Relaxed crystal structures

Sc3Cu11 (Immm), relaxed in r2SCAN:
{"group": "Immm", "cell": {"a": 4.037, "b": 8.377, "c": 11.709}, "sites": [["Sc", "2a", 0, 0, 0], ["Sc", "4i", 0, 0, 0.3047], ["Cu", "2d", 0.5, 0, 0.5], ["Cu", "4h", 0, 0.1996, 0.5], ["Cu", "8l", 0, 0.2775, 0.1224], ["Cu", "8l", 0, 0.3569, 0.3231]]}

BaSc2Cu9 (R-3m), relaxed in r2SCAN:
{"group": "R-3m", "cell": {"a": 5.182, "c": 24.195}, "sites": [["Ba", "3a", 0, 0, 0], ["Sc", "6c", 0, 0, 0.1489], ["Cu", "3b", 0, 0, 0.5], ["Cu", "6c", 0, 0, 0.3322], ["Cu", "18h", 0.5003, 0.4997, 0.0865]]}

Ba2Cu4ScO3 (I4/mmm), relaxed in r2SCAN:
{"group": "I4/mmm", "cell": {"a": 4.154, "c": 38.464}, "sites": [["Ba", "4e", 0, 0, 0.3867], ["Ba", "4e", 0, 0, 0.2875], ["Sc", "4e", 0, 0, 0.1673], ["Cu", "2a", 0, 0, 0], ["Cu", "2b", 0, 0, 0.5], ["Cu", "8g", 0, 0.5, 0.0347], ["Cu", "4e", 0, 0, 0.0655], ["O", "8g", 0, 0.5, 0.1587], ["O", "4e", 0, 0, 0.2186]]}

Ba4Cu7Sc2AlO6 (I4/mmm), relaxed in r2SCAN:
{"group": "I4/mmm", "cell": {"a": 4.16, "c": 38.625}, "sites": [["Ba", "4e", 0, 0, 0.386], ["Ba", "4e", 0, 0, 0.2873], ["Sc", "4e", 0, 0, 0.1677], ["Cu", "2a", 0, 0, 0], ["Al", "2b", 0, 0, 0.5], ["Cu", "8g", 0, 0.5, 0.0356], ["Cu", "4e", 0, 0, 0.0665], ["O", "8g", 0, 0.5, 0.1592], ["O", "4e", 0, 0, 0.2188]]}

Ba4Cu7Sc2AlO6 (Imm2), relaxed in r2SCAN:
{"group": "Imm2", "cell": {"a": 4.148, "b": 38.13, "c": 4.243}, "sites": [["Ba", "4d", 0, 0.3868, -0.0008], ["Ba", "4d", 0, 0.2877, 0], ["Sc", "4d", 0, 0.1671, -0.0001], ["Cu", "2a", 0, 0, 0.9641], ["Al", "2b", 0, 0.5, 0.1023], ["Cu", "4d", 0, 0.0345, 0.4648], ["Cu", "4d", 0, 0.5345, 0.6065], ["Cu", "4d", 0, 0.0642, 0.9676], ["O", "4d", 0, 0.1595, 0.5002], ["O", "4d", 0, 0.6579, 0.5005], ["O", "4d", 0, 0.2186, -0.0003]]}

Ba3Sc2Cu6Ga2O5 (Pmm2), relaxed in r2SCAN:
{"group": "Pmm2", "cell": {"a": 4.134, "b": 16.933, "c": 4.223}, "sites": [["Ba", "2h", 0.5, 0.2668, 0.5], ["Ba", "1d", 0.5, 0.5, 0.4985], ["Sc", "2g", 0, 0.3832, -0.0012], ["Cu", "1a", 0, 0, 0.9872], ["Cu", "1c", 0.5, 0, 0.6249], ["Cu", "2g", 0, 0.0774, 0.4894], ["Cu", "2h", 0.5, 0.0769, 0.1252], ["Ga", "2g", 0, 0.1519, 0.9904], ["O", "2g", 0, 0.3692, 0.4989], ["O", "2h", 0.5, 0.365, -0.0003], ["O", "1b", 0, 0.5, -0.0014]]}

Ba3Sc2Cu6In2O5 (Pmm2), relaxed in r2SCAN:
{"group": "Pmm2", "cell": {"a": 4.151, "b": 17.688, "c": 4.256}, "sites": [["Ba", "2h", 0.5, 0.2781, 0.5], ["Ba", "1d", 0.5, 0.5, 0.4994], ["Sc", "2g", 0, 0.3885, -0.0004], ["Cu", "1a", 0, 0, 1.0007], ["Cu", "1c", 0.5, 0, 0.6683], ["Cu", "2g", 0, 0.0712, 0.5014], ["Cu", "2h", 0.5, 0.0722, 0.1699], ["In", "2g", 0, 0.1586, 0.9976], ["O", "2g", 0, 0.3753, 0.4997], ["O", "2h", 0.5, 0.3716, 0.0003], ["O", "1b", 0, 0.5, -0.0004]]}

Ba3Sc2Cu6Cd2O5 (Pmm2), relaxed in r2SCAN:
{"group": "Pmm2", "cell": {"a": 4.137, "b": 17.553, "c": 4.272}, "sites": [["Ba", "2h", 0.5, 0.2767, 0.5], ["Ba", "1d", 0.5, 0.5, 0.4999], ["Sc", "2g", 0, 0.3874, -0.0001], ["Cu", "1a", 0, 0, 1.0102], ["Cu", "1c", 0.5, 0, 0.684], ["Cu", "2g", 0, 0.0712, 0.5104], ["Cu", "2h", 0.5, 0.071, 0.1871], ["Cd", "2g", 0, 0.16, 1.0035], ["O", "2g", 0, 0.3749, 0.5002], ["O", "2h", 0.5, 0.3699, 0.0004], ["O", "1b", 0, 0.5, 0.0001]]}

Ba3Sc2Cu6In2O5 (Pmm2), relaxed in PBEsol:
{"group": "Pmm2", "cell": {"a": 4.127, "b": 17.389, "c": 4.233}, "sites": [["Ba", "2h", 0.5, 0.2774, 0.5], ["Ba", "1d", 0.5, 0.5, 0.499], ["Sc", "2g", 0, 0.3869, -0.0006], ["Cu", "1a", 0, 0, 0.0031], ["Cu", "1c", 0.5, 0, 0.6696], ["Cu", "2g", 0, 0.0725, 0.5034], ["Cu", "2h", 0.5, 0.0736, 0.1709], ["In", "2g", 0, 0.1613, 0.9982], ["O", "2g", 0, 0.3743, 0.4997], ["O", "2h", 0.5, 0.3702, 0.0003], ["O", "1b", 0, 0.5, -0.0004]]}

Ba3Sc2Cu6Pb2O5 (Pmm2), relaxed in r2SCAN:
{"group": "Pmm2", "cell": {"a": 4.142, "b": 18.022, "c": 4.225}, "sites": [["Ba", "2h", 0.5, 0.2807, 0.5], ["Ba", "1d", 0.5, 0.5, 0.4996], ["Sc", "2g", 0, 0.3904, -0.0002], ["Cu", "1a", 0, 0, -0.0069], ["Cu", "1c", 0.5, 0, 0.6324], ["Cu", "2g", 0, 0.0716, 0.4951], ["Cu", "2h", 0.5, 0.0721, 0.1325], ["Pb", "2g", 0, 0.1644, 0.9948], ["O", "2g", 0, 0.3768, 0.4999], ["O", "2h", 0.5, 0.3736, 0.0003], ["O", "1b", 0, 0.5, -0.0001]]}
